Relaxed structures from a DFT study of randomly placed C atoms on N sites in TaN (Fm-3m); 5.8 per 100 lattice sites, or 12% of the N sites

They can include metastable forms, forms that only their symmetry keeps from distorting, and reference structures, such as a clean host or a free molecule. Many lattices were held, and may come from another functional. Learned potentials proposed many of the starting structures, and made any amorphous part.

A periodic cell (12 C, 92 N and 104 Ta atoms), relaxed in PBEsol with the lattice free:
208
Lattice="10.9153 6.5429 -0.031 -6.5242 8.7139 -6.64 -4.3934 6.536 11.1113" pbc="T T T"
Ta 4.378 15.275 -6.55
Ta -4.363 8.756 -4.561
Ta -0.085 8.787 -4.562
Ta 2.217 10.834 -4.571
Ta 4.305 13.103 -4.574
Ta -2.139 10.86 -4.55
Ta 2.26 15.248 -4.462
C -2.224 13.02 -4.421
Ta -0.08 13.161 -4.408
N -4.415 6.572 -4.317
N -2.225 8.673 -4.27
N -4.351 10.94 -4.289
N 4.392 10.938 -4.323
N 0.045 10.968 -4.315
N 2.127 13.03 -4.328
N 4.422 15.252 -4.288
N -2.117 6.568 -2.369
N -4.344 8.692 -2.35
N -0.003 8.745 -2.354
N 4.359 8.763 -2.394
N 2.243 10.839 -2.381
N 4.402 13.114 -2.351
N -0.08 4.407 -2.327
N 2.251 6.482 -2.336
N -2.099 10.875 -2.337
C 6.551 10.89 -2.35
Ta -2.221 13.055 -2.286
Ta 0.049 15.247 -2.341
Ta 2.142 17.426 -2.346
Ta 6.556 8.723 -2.215
N -6.524 10.922 -2.219
N -4.41 13.034 -2.155
N -0.011 13.077 -2.207
C 2.205 15.242 -2.229
Ta -2.248 4.416 -2.102
Ta -4.317 6.506 -2.115
Ta 0.089 6.585 -2.129
Ta -2.18 8.729 -2.067
Ta 2.181 8.669 -2.098
Ta -4.289 10.849 -2.063
Ta 0.1 10.904 -2.086
Ta 4.433 10.934 -2.124
Ta 2.207 13.05 -2.109
Ta 4.367 15.296 -2.073
Ta 4.277 8.698 -0.168
N 2.19 17.522 -0.159
Ta -0.034 4.336 -0.141
Ta -2.205 6.535 -0.126
Ta 6.552 6.522 -0.095
Ta 2.124 6.612 -0.146
Ta -4.376 8.748 -0.115
Ta -0.09 8.688 -0.118
Ta 8.772 8.718 -0.132
Ta -2.181 10.911 -0.086
Ta 6.517 10.919 -0.148
Ta 2.171 10.955 -0.146
N -6.528 12.976 -0.148
Ta 4.319 12.991 -0.129
N 0.088 15.223 -0.141
N -4.293 15.28 -0.116
C 0.019 2.179 -0.043
N 6.612 4.345 -0.022
N 2.179 4.379 0.021
N 4.312 6.536 0.041
C 8.725 6.549 -0.045
N 6.502 8.73 0.044
Ta -6.554 10.782 0.01
N -2.212 13.1 -0.033
Ta 2.276 15.34 -0.034
Ta 2.179 2.127 0.11
N -2.226 4.379 0.129
Ta 4.395 4.363 0.081
N -0.035 6.531 0.138
N -4.393 6.558 0.14
N 2.097 8.785 0.14
N -0.001 10.848 0.148
N 4.35 10.844 0.126
N -4.366 10.926 0.143
Ta -0.021 13.04 0.057
Ta -4.403 13.126 0.103
N 2.162 13.15 0.125
Ta -2.082 15.277 0.121
Ta 0.04 17.398 0.139
N -2.239 8.726 0.151
N 4.419 15.133 0.153
N 4.349 8.671 2.043
N 0.005 4.337 2.053
N -2.138 6.552 2.087
N 2.239 6.621 2.059
N 6.589 6.628 2.096
N -4.356 8.693 2.121
N -0.012 8.679 2.107
N 8.694 8.745 2.064
N 2.287 10.924 2.058
N 6.619 10.929 2.06
N 4.388 13.01 2.128
Ta -6.535 13.094 2.096
Ta -4.403 15.254 2.138
Ta -0.013 15.268 2.093
Ta -2.239 17.428 2.115
Ta 2.097 17.428 2.076
Ta 0.014 19.635 2.09
Ta -0.022 2.155 2.151
N -2.132 10.874 2.159
Ta -2.195 13.063 2.239
C -0.006 13.074 2.224
N 2.197 15.251 2.241
Ta 2.167 4.449 2.264
Ta 4.411 6.486 2.286
Ta 2.18 8.777 2.334
Ta 6.527 8.777 2.312
Ta 4.456 10.826 2.343
N -6.591 10.874 2.278
Ta -4.371 10.896 2.325
C -4.376 13.064 2.269
Ta 2.158 13.068 2.323
Ta 4.39 15.194 2.337
C -4.353 17.43 2.333
Ta -2.127 4.393 2.357
Ta -4.339 6.536 2.367
Ta 0.069 6.498 2.354
Ta -2.192 8.709 2.355
Ta 0.112 10.882 2.357
N -8.736 13.053 2.388
N -6.599 15.277 2.368
N -2.199 15.261 2.354
N -0.055 17.47 2.372
Ta -0.085 4.377 4.282
Ta 2.139 6.508 4.301
Ta -2.242 6.553 4.334
Ta -0.028 8.711 4.346
Ta 4.304 8.766 4.287
Ta 2.17 10.834 4.303
Ta 6.513 10.854 4.295
N -6.519 13.169 4.299
N -8.708 15.191 4.332
N -4.324 15.227 4.35
N 0.082 15.305 4.308
N -2.206 17.447 4.316
N 2.13 17.353 4.297
N -6.573 17.454 4.324
N 0.085 19.624 4.296
Ta -4.283 8.644 4.38
Ta -4.327 13.052 4.437
C -2.189 13.078 4.41
Ta -0.053 13.124 4.396
Ta 4.308 13.18 4.369
Ta 2.291 15.17 4.445
N 4.331 6.556 4.519
C -2.153 8.711 4.535
N -4.434 10.838 4.484
Ta -2.201 10.892 4.467
N 2.138 12.983 4.541
N 4.466 15.4 4.474
Ta -4.406 17.414 4.516
N -2.236 4.363 4.598
N -4.424 6.483 4.607
N -0.046 6.537 4.587
N 2.16 8.671 4.571
N 6.482 8.693 4.561
N -0.002 10.915 4.577
Ta -6.64 11.028 4.554
N 4.342 10.971 4.56
Ta -8.659 12.996 4.578
Ta -2.125 15.248 4.571
Ta -6.525 15.299 4.584
Ta -0.027 17.475 4.57
Ta -2.082 19.632 4.572
N -2.131 6.553 6.53
N 4.393 8.717 6.503
N 6.595 10.847 6.49
Ta -6.622 13.052 6.536
Ta -0.157 15.312 6.525
N -4.433 8.674 6.61
N 0.03 8.65 6.566
Ta -4.325 10.888 6.633
N 2.209 10.905 6.556
Ta -2.211 13.05 6.581
N 4.441 13.044 6.593
Ta 4.244 15.209 6.593
Ta 2.19 17.449 6.57
Ta -2.194 8.742 6.704
C -2.165 10.901 6.667
N -4.409 13.108 6.739
N 0.017 13.086 6.673
Ta 2.241 13.11 6.741
N 2.031 15.274 6.661
Ta -2.13 4.41 6.797
Ta -4.288 6.464 6.817
Ta 0.032 6.452 6.781
Ta 2.225 8.725 6.774
Ta -0.019 10.85 6.789
N -6.537 10.863 6.77
Ta 4.412 10.874 6.771
N -2.319 15.226 6.815
Ta -2.285 6.511 8.77
Ta 0.055 8.752 8.768
Ta 2.14 10.885 8.808
N 4.399 15.292 8.77
Ta -4.282 8.751 8.874
Ta -2.301 10.836 8.865
Ta 0.035 13.121 8.893
C 2.152 13.068 8.882
Ta 4.274 13.09 8.878
N -4.442 6.556 9.028
N -2.114 8.668 8.989
N -0.086 10.928 8.993
N 4.346 10.898 8.997

A periodic cell (12 C, 92 N and 104 Ta atoms), relaxed in PBEsol with the lattice free:
208
Lattice="-10.9231 0.0001 -6.7127 -4.3432 8.6933 8.9067 4.3435 8.6944 -8.9073" pbc="T T T"
N -6.584 8.7 -13.612
Ta -4.461 8.695 -13.262
Ta -4.345 6.511 -11.286
Ta -6.523 8.682 -11.327
Ta -2.18 8.688 -11.275
Ta -8.65 10.887 -11.344
Ta -4.368 10.875 -11.287
C -8.713 4.359 -11.145
N -8.722 8.734 -11.077
N -8.695 13.032 -11.052
N -6.505 6.533 -10.991
N -4.359 8.696 -11.007
N 0.007 8.725 -10.985
N -6.513 10.849 -10.989
N -6.564 4.376 -9.106
N -8.755 6.525 -9.083
N -4.382 6.528 -9.052
N -6.578 8.697 -9.136
N -8.756 10.896 -9.126
N -6.567 13.03 -9.111
N -2.296 8.713 -9.045
N -4.39 10.861 -9.026
Ta -8.763 4.318 -8.92
Ta -6.584 6.535 -8.784
Ta -8.739 8.716 -8.837
Ta -4.466 8.683 -8.77
Ta -0.134 8.656 -8.77
N 2.113 8.683 -8.842
Ta -6.605 10.855 -8.782
Ta -2.196 10.864 -8.784
Ta -8.707 13.066 -8.814
Ta -2.2 6.556 -8.746
Ta -8.663 2.157 -6.879
Ta -6.522 4.37 -6.851
Ta -8.632 6.531 -6.865
Ta -8.644 10.879 -6.862
N 2.149 10.897 -6.875
Ta -8.683 15.197 -6.864
Ta -2.177 4.343 -6.764
Ta -4.406 6.494 -6.811
N 2.136 6.544 -6.837
Ta -6.52 8.698 -6.828
Ta -2.154 8.724 -6.779
Ta -4.343 10.855 -6.781
Ta -6.548 13.011 -6.835
Ta -0.07 6.479 -6.706
N -10.843 10.875 -6.681
Ta -0.048 10.903 -6.725
Ta -2.246 13.016 -6.719
N -10.831 2.173 -6.59
N -8.73 4.345 -6.617
N -10.82 6.501 -6.625
N -8.734 8.705 -6.588
N 0.03 8.712 -6.59
Ta 2.212 8.742 -6.589
C -2.202 10.861 -6.602
N -8.728 13.038 -6.562
N -10.841 15.24 -6.576
N -6.542 2.179 -6.543
N -4.366 4.338 -6.498
N -6.524 6.533 -6.486
N -2.256 6.522 -6.524
N -4.344 8.667 -6.513
N -6.515 10.852 -6.491
N -4.404 13.041 -6.546
N -6.517 15.194 -6.55
N -8.742 6.514 -4.651
N -10.961 13.057 -4.675
N -8.777 2.177 -4.635
N -6.633 4.337 -4.636
N -10.953 4.36 -4.647
N -4.413 6.487 -4.552
Ta 2.227 6.528 -4.604
N -11.002 8.714 -4.622
N -6.605 8.691 -4.621
N -8.735 10.862 -4.639
N -6.621 13.04 -4.615
Ta 0.011 13.039 -4.56
N -8.766 15.219 -4.642
N -4.4 2.185 -4.537
N -2.282 4.339 -4.464
Ta 0.026 4.35 -4.467
C 0.017 6.521 -4.47
N -2.229 8.69 -4.491
N -4.4 10.838 -4.545
N 0.055 10.872 -4.472
C -2.203 13.047 -4.486
C -4.399 15.234 -4.53
Ta -10.954 2.173 -4.375
Ta -8.786 4.349 -4.355
Ta -10.874 6.542 -4.367
Ta -2.168 6.528 -4.377
Ta -8.788 8.682 -4.352
Ta -0.011 8.658 -4.38
Ta -10.871 10.89 -4.39
Ta -2.189 10.91 -4.431
Ta -10.934 15.227 -4.36
Ta -6.604 2.162 -4.332
Ta -4.491 4.326 -4.28
Ta -6.605 6.512 -4.299
Ta -4.449 8.66 -4.282
Ta -6.603 10.875 -4.292
Ta -8.804 13.046 -4.347
Ta -4.422 13.069 -4.321
Ta -6.569 15.215 -4.34
Ta -10.849 4.321 -2.412
Ta -6.5 4.362 -2.354
Ta -8.736 6.519 -2.373
Ta -10.817 8.708 -2.415
Ta -6.487 8.704 -2.36
Ta -10.865 13.031 -2.405
Ta -6.507 13.03 -2.364
N 0.069 13.05 -2.392
Ta -4.473 2.218 -2.33
N -2.299 2.183 -2.296
C 0.02 4.341 -2.299
Ta -4.458 6.532 -2.318
N -2.26 6.542 -2.273
C 0.033 8.686 -2.261
Ta -4.372 10.836 -2.309
Ta -8.717 10.858 -2.286
C -2.21 10.881 -2.273
Ta -4.438 15.229 -2.33
N -2.263 15.213 -2.302
Ta -0.081 2.186 -2.211
Ta -2.123 4.362 -2.207
Ta -0.025 6.507 -2.237
N -13.025 8.649 -2.186
Ta -2.129 8.749 -2.23
C -10.89 10.865 -2.194
Ta -0.035 10.856 -2.195
Ta -2.118 13.018 -2.248
N -6.595 2.175 -2.078
N -8.681 4.347 -2.101
N -4.325 4.376 -2.066
N -10.898 6.494 -2.112
N -8.657 8.674 -2.095
N -8.668 13.046 -2.091
N -4.312 13.04 -2.112
Ta -0.066 15.225 -2.132
N -6.594 6.529 -2.031
N -4.32 8.672 -2.043
N -6.526 10.871 -2.041
N -6.56 15.21 -2.05
Ta -2.063 2.126 -0.167
N -13.154 6.517 -0.229
Ta -2.07 6.493 -0.168
N -10.884 8.677 -0.197
N -13.164 10.822 -0.174
Ta 0.025 13.077 -0.169
N -4.309 2.127 -0.077
N -6.618 4.336 -0.136
Ta 0.006 4.319 -0.133
N -8.785 6.506 -0.148
N -6.553 8.678 -0.126
Ta 0.002 8.678 -0.121
C -8.74 10.868 -0.085
N -4.319 10.885 -0.056
Ta -2.105 10.9 -0.126
N -6.576 13.064 -0.111
N -4.3 15.22 -0.072
Ta -2.056 15.232 -0.149
N -4.338 6.501 -0.011
N -2.204 8.692 0.032
Ta -10.933 10.877 0.018
N -2.194 13.067 0.014
Ta -8.78 4.347 0.13
Ta -4.464 4.29 0.116
N -2.228 4.317 0.056
Ta -10.98 6.517 0.112
Ta -13.04 8.667 0.073
Ta -8.727 8.72 0.115
Ta -4.402 8.691 0.147
Ta -6.577 10.876 0.144
Ta -8.774 13.016 0.126
Ta -4.413 13.078 0.105
Ta -6.614 6.498 0.167
N -2.066 6.489 2.011
Ta -10.915 8.672 2.048
Ta -6.681 8.645 2.114
N -2.147 10.829 2.102
Ta -8.754 10.883 2.11
N -4.39 4.425 2.22
Ta -8.655 6.55 2.177
Ta -2.187 4.35 2.32
N -6.41 6.511 2.33
Ta -4.217 6.597 2.271
Ta -2.275 8.637 2.282
N -13.089 8.679 2.323
N -4.508 8.739 2.256
N -6.558 10.835 2.331
Ta -4.35 10.908 2.257
C -4.37 13.038 2.268
Ta -2.217 13.03 2.278
N -8.803 8.732 2.384
Ta -2.129 6.486 4.27
N -10.98 8.69 4.273
Ta -4.286 8.721 4.345
Ta -2.148 10.876 4.328
N -6.562 8.692 4.421
Ta -6.587 6.484 4.451
N -4.325 6.521 4.525
Ta -6.493 10.838 4.472
C -4.342 10.863 4.48
Ta -8.826 8.696 4.606
N -4.283 8.678 6.506
Ta -6.481 8.685 6.716
Ta -4.333 8.71 8.723

A periodic cell (12 C, 92 N and 104 Ta atoms), relaxed in PBEsol with the lattice free:
208
Lattice="-0.0047 -8.7252 8.699 -4.4522 8.7023 8.6788 -13.3858 -2.1866 -2.1728" pbc="T T T"
N -13.248 -2.18 -0.004
N -8.829 -2.179 -0.046
Ta -6.618 -2.183 0.026
N -11.241 -0.032 -0.014
Ta -8.944 0.018 0.024
C -6.758 -0.031 0.002
Ta -11.031 -2.208 0.086
Ta -11.024 -4.351 2.138
Ta -9.074 -2.184 2.145
Ta -6.578 0.028 2.146
N -13.252 -4.41 2.162
N -8.802 -4.37 2.192
Ta -13.546 -2.243 2.178
N -11.334 -2.215 2.224
N -6.855 -2.173 2.201
Ta -4.626 -2.221 2.22
N -2.401 -2.22 2.207
Ta -0.117 -2.2 2.157
N -13.244 -0.099 2.158
N -4.326 -0.077 2.159
Ta -2.096 -0.088 2.192
Ta -11.028 -0.04 2.172
N -8.799 0.011 2.213
Ta -13.438 2.077 2.167
C -11.227 2.119 2.172
Ta -4.592 2.072 2.189
N -2.363 2.082 2.169
N -8.755 -6.557 4.324
N -13.235 -6.513 4.328
N -11.292 -4.357 4.312
Ta -13.52 -4.327 4.335
N -8.798 -2.269 4.318
N -13.267 -2.139 4.34
N -6.827 -0.066 4.339
Ta -13.503 0.054 4.308
Ta -4.59 0.08 4.337
Ta -15.486 2.089 4.35
N -8.814 2.087 4.334
N -13.261 2.242 4.339
Ta -11.046 2.249 4.315
N -4.327 2.257 4.342
Ta -2.105 2.261 4.315
N -6.825 4.315 4.308
Ta -11.018 -6.558 4.367
Ta -9.055 -4.423 4.363
N -6.845 -4.419 4.36
Ta -4.596 -4.329 4.35
N -2.349 -4.339 4.36
Ta -6.588 -2.257 4.402
Ta -11.031 -2.16 4.365
N -4.346 -2.124 4.381
Ta -2.108 -2.13 4.351
Ta -9.047 -0.108 4.377
N -11.273 0.037 4.352
N -2.38 0.063 4.365
Ta -6.587 2.121 4.389
Ta -9.048 4.282 4.381
Ta -15.471 0.08 6.434
C -13.323 -8.769 6.525
Ta -11.113 -8.764 6.49
N -8.858 -8.735 6.542
Ta -13.515 -6.624 6.475
N -11.298 -6.604 6.527
Ta -4.585 -6.607 6.528
N -2.366 -6.578 6.543
Ta -9.057 -6.525 6.501
N -6.81 -6.54 6.515
Ta -0.126 -6.518 6.545
Ta -11.032 -4.455 6.525
N -13.264 -4.425 6.51
N -4.33 -4.405 6.525
N -8.812 -4.327 6.536
Ta -6.579 -4.319 6.523
Ta -13.509 -2.26 6.539
N -11.285 -2.289 6.473
N -2.362 -2.28 6.483
C -6.784 -2.161 6.543
Ta -4.579 -2.244 6.537
Ta -8.988 -2.114 6.511
N -13.255 -0.063 6.495
Ta -11.019 -0.108 6.518
Ta -2.128 -0.111 6.538
Ta -6.605 0.017 6.511
N -4.369 -0.044 6.539
Ta -13.479 2.122 6.538
N -11.24 2.089 6.502
N -2.334 2.077 6.458
N -15.713 2.243 6.514
C -6.768 2.199 6.524
Ta -4.565 2.15 6.501
Ta -8.964 2.263 6.507
N -13.228 4.312 6.502
Ta -11.008 4.296 6.536
N -4.316 4.332 6.518
Ta -15.46 4.401 6.451
N -8.767 4.423 6.534
Ta -6.552 4.356 6.465
N -11.259 6.501 6.487
Ta -6.604 -8.723 6.561
Ta -2.097 -4.441 6.553
N -8.822 0.076 6.555
N -15.738 6.519 6.572
N -6.819 6.527 6.561
Ta -11.124 -2.178 8.619
Ta -2.107 -2.11 8.626
N -15.702 -0.075 8.614
N -15.715 4.319 8.632
Ta -13.51 -8.719 8.679
Ta -4.566 -8.704 8.657
N -2.332 -8.701 8.706
Ta -0.13 -8.722 8.678
C -8.882 -6.564 8.67
Ta -6.677 -6.61 8.73
N -13.313 -6.544 8.656
Ta -11.08 -6.534 8.728
N -4.413 -6.496 8.707
Ta -2.15 -6.507 8.724
C -11.203 -4.363 8.69
Ta -9.019 -4.431 8.711
N -6.783 -4.406 8.69
Ta -13.415 -4.329 8.71
Ta -4.575 -4.284 8.708
N -2.348 -4.314 8.732
Ta -15.508 -2.265 8.718
C -13.311 -2.17 8.672
N -8.814 -2.241 8.69
Ta -6.579 -2.245 8.686
N -4.325 -2.105 8.678
Ta -9.049 -0.081 8.728
N -6.826 -0.057 8.696
Ta -13.461 -0.004 8.702
N -11.25 0.03 8.705
Ta -4.595 0.066 8.737
N -2.353 0.075 8.714
Ta -15.555 2.133 8.697
N -8.843 2.123 8.702
Ta -6.577 2.121 8.654
C -13.338 2.164 8.678
Ta -11.138 2.225 8.667
N -4.323 2.218 8.67
Ta -13.411 4.323 8.673
Ta -9.026 4.316 8.677
N -6.772 4.333 8.669
C -11.222 4.369 8.686
Ta -4.562 4.387 8.724
N -8.817 6.522 8.704
Ta -6.555 6.532 8.734
N -4.298 6.526 8.654
Ta -9.022 -6.523 10.841
Ta -15.474 -4.289 10.787
Ta -13.487 -2.258 10.807
Ta -4.572 -2.265 10.823
N -2.321 -2.273 10.791
N -11.266 -2.228 10.823
Ta -9.04 -2.098 10.847
Ta -15.471 0.04 10.798
Ta -13.499 2.134 10.817
Ta -11.035 4.33 10.835
Ta -6.572 4.351 10.85
N -6.794 -6.485 10.901
N -4.347 -4.455 10.877
Ta -2.115 -4.467 10.917
N -13.273 -4.441 10.897
Ta -11.051 -4.442 10.863
N -8.819 -4.31 10.896
Ta -6.567 -4.281 10.857
N -15.726 -2.126 10.901
N -6.816 -2.1 10.899
N -13.239 -0.058 10.89
Ta -11.013 -0.055 10.883
N -4.333 -0.073 10.901
N -8.757 0.06 10.875
Ta -6.542 0.074 10.853
N -11.277 2.137 10.855
N -15.733 2.198 10.88
Ta -9.056 2.21 10.874
N -6.828 2.222 10.865
Ta -4.556 2.156 10.857
N -8.8 4.347 10.851
C -4.386 4.331 10.858
N -15.735 -4.429 12.971
N -8.781 -2.234 13.023
N -4.303 -2.154 12.995
N -13.229 -2.138 12.99
Ta -11.012 -2.147 12.987
N -15.742 -0.041 12.976
Ta -9.04 -0.025 13.046
N -6.814 -0.033 13.008
Ta -10.999 2.124 13.011
N -4.291 2.142 13.023
N -8.76 2.18 13.039
Ta -6.544 2.155 13.036
Ta -4.564 4.3 12.996
Ta -13.511 -4.299 13.059
N -11.293 -4.306 13.053
Ta -4.582 -4.299 13.055
N -2.348 -4.28 13.073
Ta -15.474 -2.226 13.08
Ta -6.559 -2.219 13.065
Ta -13.522 0.017 13.063
N -11.301 -0.013 13.051
Ta -4.573 -0.008 13.068
Ta -13.505 -2.233 15.145
Ta -4.579 -2.202 15.174
Ta -9.041 -2.146 15.199
C -8.829 -0.025 15.19
Ta -6.606 -0.043 15.179
N -4.315 -0.011 15.209
